Relaxed surfaces of CaMo2O7 (P21)

Miller indices refer to the conventional cell with roughly a = 7.1 Å, b = 7.5 Å, c = 7.5 Å, beta = 101.2°. A slab's termination, or an adsorbate's site, needn't be the most stable one. Unless it was free, the lattice is the bulk crystal's, which may come from another functional.

A (100) slab (4 Ca, 8 Mo and 28 O atoms), relaxed in r2SCAN:
40
Lattice="7.3563 0 0 0 7.3312 0 0 0 27.3474" pbc="T T F"
O 6.838 3.535 7.458
O 3.975 3.674 7.843
O 5.329 1.214 7.912
O 1.732 1.434 8.025
Ca 1.715 3.731 7.974
Mo 5.46 2.858 8.297
O 1.478 5.957 8.375
Mo 1.69 0.148 9.19
O 3.273 0.101 10.172
O 5.81 3.051 10.173
O 1.328 3.399 10.229
O 0.404 0.395 10.343
Mo 7.28 3.424 11.244
O 3.917 5.035 11.74
Mo 3.687 6.71 11.898
O 7.165 4.992 11.976
O 5.13 0.114 12.556
O 0.105 2.319 12.602
Ca 0.026 7.259 12.671
O 2.287 7.012 12.899
O 5.069 3.347 14.449
Ca 7.33 3.594 14.676
O 7.251 5.985 14.746
O 2.226 3.78 14.791
O 0.192 1.326 15.372
Mo 3.669 3.044 15.45
O 3.439 1.37 15.608
Mo 0.077 7.09 16.104
O 6.952 4.061 17.004
O 6.028 7.065 17.119
O 4.084 3.767 17.175
O 1.546 6.716 17.175
Mo 5.666 3.814 18.157
O 5.878 2.292 18.973
Mo 1.896 6.523 19.05
O 5.624 5.1 19.322
Ca 5.641 0.065 19.374
O 2.028 4.879 19.435
O 3.381 0.008 19.505
O 0.518 7.201 19.889

A (010) slab (4 Ca, 8 Mo and 28 O atoms), relaxed in r2SCAN with the first 18 atoms held:
40
Lattice="6.9899 0 0 -1.3894 7.2239 0 0 0 29.8386" pbc="T T F"
O 4.314 7.141 12.3
Mo 0.914 4.082 12.852
O 2.609 4.88 13.293
O -0.297 5.253 13.31
Mo 3.248 6.591 13.58
Ca 0.83 0.285 13.652
O 3.255 0.396 13.723
O 0.698 2.555 13.679
O 4.749 3.385 14.841
O 4.256 6.743 14.997
O 1.287 0.083 15.965
Mo 4.686 3.142 16.518
O 5.898 1.971 16.975
O 2.991 2.344 16.959
Mo 2.352 0.633 17.246
O 4.902 4.668 17.344
Ca 4.771 6.939 17.317
O 2.346 6.828 17.389
O 4.705 3.423 7.446
O -0.201 7.159 8.72
Mo 4.567 3.133 9.103
O 2.878 2.292 9.457
O 5.757 1.937 9.583
Mo 2.305 0.572 9.876
O 4.742 4.656 9.965
O 2.354 6.82 9.987
Ca 4.753 6.937 10.005
O 0.836 3.834 11.182
O 1.366 0.49 11.362
O 1.338 0.48 18.673
O 1.042 3.944 18.812
O 4.308 7.08 19.648
Mo 1.068 4.114 20.496
Ca 0.865 0.305 20.922
O 2.751 4.88 21.014
O -0.169 5.262 20.967
Mo 3.333 6.658 21.049
O 3.278 0.4 21.166
O 0.8 2.548 21.237
O 4.443 6.991 22.329
